Relaxed structures: F-43m InSb(110) on I4/m Ba2CaWO6(112)

3 cells of InSb(110) on 2 of Ba2CaWO6(112), with [1-1-2] along [1-10]; the film is strained by +4.8% and +4.8% in the plane and −3.0% along its normal. The learned potential PET-MAD placed the film on the substrate, for up to three pairs of terminations. DFT then relaxed up to 6 Å on each side of the interface, with the rest of the substrate held and the rest of the film rigid, and the same atoms of each slab alone.

The interface (28 Ba, 14 Ca, 30 In, 84 O, 30 Sb and 14 W atoms), relaxed in r2SCAN+rVV10:
200
Lattice="0 8.3789 0 -11.8516 0 0 0 0 56" pbc="T T F"
O -7.246 4.196 7.02
O -1.32 4.196 7.02
O -9.595 8.37 6.972
O -3.669 8.37 6.972
Ca -11.557 8.373 7.9
Ca -5.631 8.373 7.9
Ba -8.795 2.011 7.998
Ba -2.869 2.011 7.998
Ba -8.795 6.352 8.005
Ba -2.869 6.352 8.005
O -11.716 2.302 8.152
O -5.79 2.302 8.152
O -11.701 6.066 8.171
O -5.775 6.066 8.171
W -5.996 4.183 8.32
W -0.071 4.183 8.32
O -10.093 4.173 8.933
O -4.168 4.173 8.933
O -7.541 8.374 9.627
O -1.615 8.374 9.627
O -10.327 0.033 9.792
O -4.401 0.033 9.792
O -6.956 4.179 9.839
O -1.03 4.179 9.839
Ca -8.917 4.186 11.018
Ca -2.991 4.186 11.018
O -8.899 6.454 11.012
O -2.973 6.454 11.012
W -8.887 8.373 11.004
W -2.961 8.373 11.004
O -8.834 1.917 11.067
O -2.908 1.917 11.067
Ba -5.929 1.959 11.135
Ba -0.004 1.959 11.135
Ba -11.848 6.404 11.136
Ba -5.923 6.404 11.136
O -10.242 0 12.409
O -4.316 0 12.409
O -7.526 8.325 12.409
O -1.6 8.325 12.409
O -10.489 4.189 12.655
O -7.279 4.244 12.655
O -4.563 4.189 12.655
O -1.353 4.244 12.655
Ca -11.847 0 14.014
Ca -5.922 0 14.014
Ba -8.884 2.095 14.014
Ba -2.959 2.095 14.014
O -5.96 2.269 13.976
O -0.034 2.269 13.976
W -11.847 4.189 14.014
W -5.922 4.189 14.014
Ba -8.884 6.284 14.014
Ba -2.959 6.284 14.014
O -11.809 6.11 14.052
O -5.883 6.11 14.052
O -10.49 4.135 15.372
O -4.564 4.135 15.372
O -7.28 4.189 15.372
O -1.355 4.189 15.372
O -7.527 0 15.618
O -1.601 0 15.618
O -10.243 0.054 15.618
O -4.317 0.054 15.618
O -8.924 6.458 16.938
O -2.998 6.458 16.938
W -8.886 0 16.977
W -2.96 0 16.977
O -8.847 1.921 17.015
O -2.921 1.921 17.015
Ba -11.848 2.095 16.977
Ba -5.923 2.095 16.977
Ca -8.886 4.189 16.977
Ca -2.96 4.189 16.977
Ba -11.848 6.284 16.977
Ba -5.923 6.284 16.977
O -10.244 0 18.335
O -4.319 0 18.335
O -7.528 8.325 18.335
O -1.602 8.325 18.335
O -10.491 4.189 18.581
O -7.282 4.244 18.581
O -4.565 4.189 18.581
O -1.356 4.244 18.581
Ca -11.85 0 19.94
Ca -5.924 0 19.94
Ba -8.887 2.095 19.94
Ba -2.961 2.095 19.94
O -5.962 2.269 19.901
O -0.036 2.269 19.901
W -11.85 4.189 19.94
W -5.924 4.189 19.94
Ba -8.887 6.284 19.94
Ba -2.961 6.284 19.94
O -11.811 6.11 19.978
O -5.886 6.11 19.978
O -10.492 4.135 21.298
O -4.566 4.135 21.298
O -7.283 4.189 21.298
O -1.357 4.189 21.298
O -7.529 0 21.544
O -1.603 0 21.544
O -10.245 0.054 21.544
O -4.32 0.054 21.544
Ba -11.819 1.983 22.813
Ba -5.947 2.006 22.824
Ba -11.819 6.411 22.82
O -8.858 1.935 22.908
O -2.935 1.931 22.879
Ca -8.839 4.195 22.928
Ca -2.948 4.208 22.898
Ba -5.929 6.386 22.85
O -8.928 6.475 22.906
O -3.029 6.464 22.869
W -2.96 8.377 22.914
W -8.877 0.032 22.966
O -10.769 4.185 24.104
O -4.876 4.127 24.169
O -7.45 8.372 24.207
O -1.566 8.353 24.191
O -10.223 0.032 24.334
O -4.311 0.038 24.3
O -7.619 4.223 24.932
O -1.77 4.243 24.927
Ba -3.028 2.11 25.635
W -11.787 4.197 25.582
O -0.137 6.081 25.636
O -0.194 2.314 25.655
W -5.837 4.22 25.724
O -5.907 6.117 25.688
O -6.041 2.335 25.854
Ba -8.951 6.346 25.899
Ba -2.992 6.345 25.948
Ca -6.021 0.022 26.001
Ca -0.219 0.015 26.03
Ba -8.827 2.138 26.233
O -10.624 4.17 26.938
O -4.39 4.219 26.876
O -2.225 0.05 27.124
O -7.862 8.343 27.156
Sb -7.177 4.762 28.642
Sb -2.779 1.332 28.74
Sb -10.817 7.573 28.86
In -7.991 7.524 29.103
In -4.476 3.837 29.328
In -0.114 1.643 29.567
Sb -3.011 5.99 30.861
In -7.897 3.364 30.991
Sb -6.769 0.667 31.101
Sb -10.781 3.555 31.145
In -0.161 6.198 31.061
In -3.884 0.297 31.182
In -11.813 1.907 33.259
Sb -2.884 1.963 33.26
In -3.912 4.7 33.259
Sb -6.835 4.756 33.26
Sb -10.785 7.549 33.26
In -7.863 7.493 33.259
In -3.912 0.51 35.497
Sb -6.835 0.566 35.498
In -7.863 3.303 35.497
Sb -10.785 3.359 35.498
In -11.813 6.096 35.497
Sb -2.884 6.152 35.498
In -11.813 1.907 37.735
Sb -2.884 1.963 37.735
In -3.912 4.7 37.735
Sb -6.835 4.756 37.735
Sb -10.785 7.549 37.735
In -7.863 7.493 37.735
In -3.912 0.51 39.972
Sb -6.835 0.566 39.973
In -7.863 3.303 39.972
Sb -10.785 3.359 39.973
In -11.813 6.096 39.972
Sb -2.884 6.152 39.973
In -11.813 1.907 42.21
Sb -2.884 1.963 42.211
In -3.912 4.7 42.21
Sb -6.835 4.756 42.211
Sb -10.785 7.549 42.211
In -7.863 7.493 42.21
In -3.912 0.51 44.448
Sb -6.835 0.566 44.449
In -7.863 3.303 44.448
Sb -10.785 3.359 44.449
In -11.813 6.096 44.448
Sb -2.884 6.152 44.449
In -11.801 1.931 46.725
Sb -2.857 2.009 46.672
In -3.9 4.724 46.725
Sb -6.807 4.802 46.672
In -7.85 7.517 46.725
Sb -10.758 7.595 46.672
In -4.18 0.125 48.306
In -8.13 2.918 48.306
In -0.229 5.711 48.306
Sb -6.916 0.448 49.093
Sb -10.866 3.241 49.093
Sb -2.965 6.034 49.093

The strained slab of F-43m InSb(110) alone (30 In and 30 Sb atoms), relaxed in r2SCAN+rVV10:
60
Lattice="0 8.3789 0 -11.8516 0 0 0 0 33.6" pbc="T T F"
Sb -2.988 1.569 6.548
Sb -6.939 4.363 6.548
Sb -10.89 7.155 6.548
In -0.255 1.245 7.347
In -4.205 4.038 7.347
In -8.156 6.832 7.347
In -3.911 0.269 8.914
In -7.862 3.062 8.914
In -11.812 5.854 8.914
Sb -6.826 0.337 8.98
Sb -10.776 3.13 8.98
Sb -2.875 5.923 8.98
In -11.842 1.631 11.203
Sb -2.914 1.687 11.203
In -3.941 4.424 11.203
Sb -6.864 4.48 11.203
In -7.892 7.217 11.203
Sb -10.815 7.272 11.203
In -3.941 0.234 13.44
Sb -6.864 0.29 13.441
In -7.892 3.027 13.44
Sb -10.815 3.083 13.441
In -11.842 5.82 13.44
Sb -2.914 5.876 13.441
In -11.842 1.631 15.678
Sb -2.914 1.687 15.679
In -3.941 4.424 15.678
Sb -6.864 4.48 15.679
In -7.892 7.217 15.678
Sb -10.815 7.272 15.679
In -3.941 0.234 17.916
Sb -6.864 0.29 17.916
In -7.892 3.027 17.916
Sb -10.815 3.083 17.916
In -11.842 5.82 17.916
Sb -2.914 5.876 17.916
In -11.842 1.631 20.154
Sb -2.914 1.687 20.154
In -3.941 4.424 20.154
Sb -6.864 4.48 20.154
In -7.892 7.217 20.154
Sb -10.815 7.272 20.154
In -3.941 0.234 22.391
Sb -6.864 0.29 22.392
In -7.892 3.027 22.391
Sb -10.815 3.083 22.392
In -11.842 5.82 22.391
Sb -2.914 5.876 22.392
Sb -2.886 1.733 24.615
Sb -6.837 4.526 24.615
Sb -10.787 7.319 24.615
In -11.83 1.655 24.668
In -3.929 4.448 24.668
In -7.88 7.241 24.668
In -8.159 2.642 26.249
In -0.258 5.435 26.249
In -4.209 8.228 26.249
Sb -6.945 0.172 27.036
Sb -10.896 2.965 27.036
Sb -2.994 5.758 27.036

The interface (28 Ba, 14 Ca, 30 In, 84 O, 30 Sb and 14 W atoms), relaxed in r2SCAN+rVV10:
200
Lattice="0 8.3789 0 -11.8516 0 0 0 0 56" pbc="T T F"
O -10.387 4.168 6.926
O -7.382 4.214 6.925
O -4.461 4.168 6.926
O -1.456 4.214 6.925
W -11.848 4.184 7.988
W -5.923 4.184 7.988
O -5.957 2.238 8.178
O -0.032 2.238 8.178
O -11.81 6.133 8.193
O -5.884 6.133 8.193
Ba -8.879 2.39 8.274
Ba -2.953 2.39 8.274
Ba -8.89 5.981 8.272
Ba -2.965 5.981 8.272
Ca -11.846 8.377 8.258
Ca -5.921 8.377 8.258
O -10.49 4.155 9.563
O -7.274 4.201 9.561
O -4.564 4.155 9.563
O -1.348 4.201 9.561
O -10.209 0.049 9.666
O -4.283 0.049 9.666
O -7.562 8.356 9.666
O -1.636 8.356 9.666
Ba -11.844 2.188 11.045
Ba -5.918 2.188 11.045
Ba -11.845 6.189 11.048
Ba -5.919 6.189 11.048
O -8.842 1.911 11.116
O -2.917 1.911 11.116
Ca -8.883 4.187 11.137
Ca -2.957 4.187 11.137
O -8.932 6.461 11.063
O -3.006 6.461 11.063
W -8.883 8.374 11.097
W -2.958 8.374 11.097
O -10.242 0 12.443
O -4.316 0 12.443
O -7.526 8.325 12.443
O -1.6 8.325 12.443
O -10.489 4.189 12.689
O -7.279 4.244 12.689
O -4.563 4.189 12.689
O -1.353 4.244 12.689
Ca -11.847 0 14.047
Ca -5.922 0 14.047
Ba -8.884 2.095 14.047
Ba -2.959 2.095 14.047
O -5.96 2.269 14.009
O -0.034 2.269 14.009
W -11.847 4.189 14.047
W -5.922 4.189 14.047
Ba -8.884 6.284 14.047
Ba -2.959 6.284 14.047
O -11.809 6.11 14.085
O -5.883 6.11 14.085
O -10.49 4.135 15.405
O -4.564 4.135 15.405
O -7.28 4.189 15.406
O -1.355 4.189 15.406
O -7.527 0 15.652
O -1.601 0 15.652
O -10.243 0.054 15.652
O -4.317 0.054 15.652
W -8.886 0 17.01
W -2.96 0 17.01
O -8.847 1.921 17.048
O -2.921 1.921 17.048
Ba -11.848 2.095 17.01
Ba -5.923 2.095 17.01
Ca -8.886 4.189 17.01
Ca -2.96 4.189 17.01
Ba -11.848 6.284 17.01
Ba -5.923 6.284 17.01
O -8.924 6.458 16.972
O -2.998 6.458 16.972
O -10.244 0 18.368
O -4.319 0 18.368
O -7.528 8.325 18.368
O -1.602 8.325 18.368
O -10.491 4.189 18.615
O -7.282 4.244 18.615
O -4.565 4.189 18.615
O -1.356 4.244 18.615
O -5.962 2.269 19.935
O -0.036 2.269 19.935
Ca -11.85 0 19.973
Ca -5.924 0 19.973
Ba -8.887 2.095 19.973
Ba -2.961 2.095 19.973
W -11.85 4.189 19.973
W -5.924 4.189 19.973
O -11.811 6.11 20.011
O -5.886 6.11 20.011
Ba -8.887 6.284 19.973
Ba -2.961 6.284 19.973
O -10.492 4.135 21.331
O -4.566 4.135 21.331
O -7.283 4.189 21.331
O -1.357 4.189 21.331
O -7.529 0 21.578
O -1.603 0 21.578
O -10.245 0.054 21.578
O -4.32 0.054 21.578
W -8.871 0.006 22.927
W -2.97 0.021 22.943
O -2.897 1.933 22.925
Ba -0.007 2.128 22.905
Ca -8.877 4.187 22.876
Ca -2.98 4.199 22.91
Ba -0.015 6.265 22.912
O -8.923 6.459 22.878
O -3.043 6.482 22.941
O -8.834 1.918 22.969
Ba -5.92 2.121 22.976
Ba -5.921 6.262 22.952
O -10.57 4.222 24.348
O -7.514 8.301 24.32
O -1.61 8.343 24.318
O -10.198 8.368 24.322
O -4.297 0.12 24.369
O -4.629 4.071 24.464
O -1.478 4.219 24.573
O -7.361 4.254 24.559
O -11.838 2.285 25.663
O -5.733 6.114 25.651
O -0.004 6.111 25.73
Ba -8.938 6.162 25.692
Ca -11.803 0.006 25.809
Ba -8.885 2.294 25.807
Ba -2.887 2.252 25.757
Ba -2.913 6.116 25.813
O -6.163 2.296 25.861
W -11.759 4.198 25.857
W -5.947 4.214 25.923
Ca -5.955 8.371 25.949
O -10.368 4.196 27.006
O -4.449 3.999 27.084
O -1.329 4.127 27.232
O -7.222 4.612 27.257
Sb -9.167 0.103 28.563
In -0.71 0.444 28.698
Sb -4.851 6.866 28.846
In -7.56 6.03 29.02
Sb -1.327 3.394 29.133
In -4.105 4.147 29.209
In -8.177 1.786 30.754
Sb -5.251 2.227 31.008
Sb -8.957 4.639 31.046
In -11.841 5.033 31.058
Sb -1.202 7.66 31.193
In -4.061 7.972 31.251
Sb -9.04 0.695 33.265
In -0.111 0.751 33.264
In -4.061 3.544 33.264
Sb -1.139 3.488 33.265
In -8.012 6.337 33.264
Sb -5.089 6.281 33.265
In -8.012 2.147 35.502
Sb -5.089 2.092 35.503
Sb -9.04 4.885 35.503
In -0.111 4.94 35.502
In -4.061 7.733 35.502
Sb -1.139 7.678 35.503
Sb -9.04 0.695 37.741
In -0.111 0.751 37.74
In -4.061 3.544 37.74
Sb -1.139 3.488 37.741
In -8.012 6.337 37.74
Sb -5.089 6.281 37.741
In -8.012 2.147 39.978
Sb -5.089 2.092 39.978
Sb -9.04 4.885 39.978
In -0.111 4.94 39.978
In -4.061 7.733 39.978
Sb -1.139 7.678 39.978
Sb -9.04 0.695 42.216
In -0.111 0.751 42.215
In -4.061 3.544 42.215
Sb -1.139 3.488 42.216
In -8.012 6.337 42.215
Sb -5.089 6.281 42.216
In -8.012 2.147 44.453
Sb -5.089 2.092 44.454
Sb -9.04 4.885 44.454
In -0.111 4.94 44.453
In -4.061 7.733 44.453
Sb -1.139 7.678 44.454
Sb -9.067 0.649 46.677
In -0.123 0.727 46.73
Sb -1.166 3.442 46.677
In -4.074 3.52 46.73
Sb -5.117 6.235 46.677
In -8.024 6.313 46.73
In -7.744 2.533 48.311
In -11.695 5.326 48.311
In -3.794 8.119 48.311
Sb -5.008 2.21 49.098
Sb -8.959 5.003 49.098
Sb -1.058 7.796 49.098
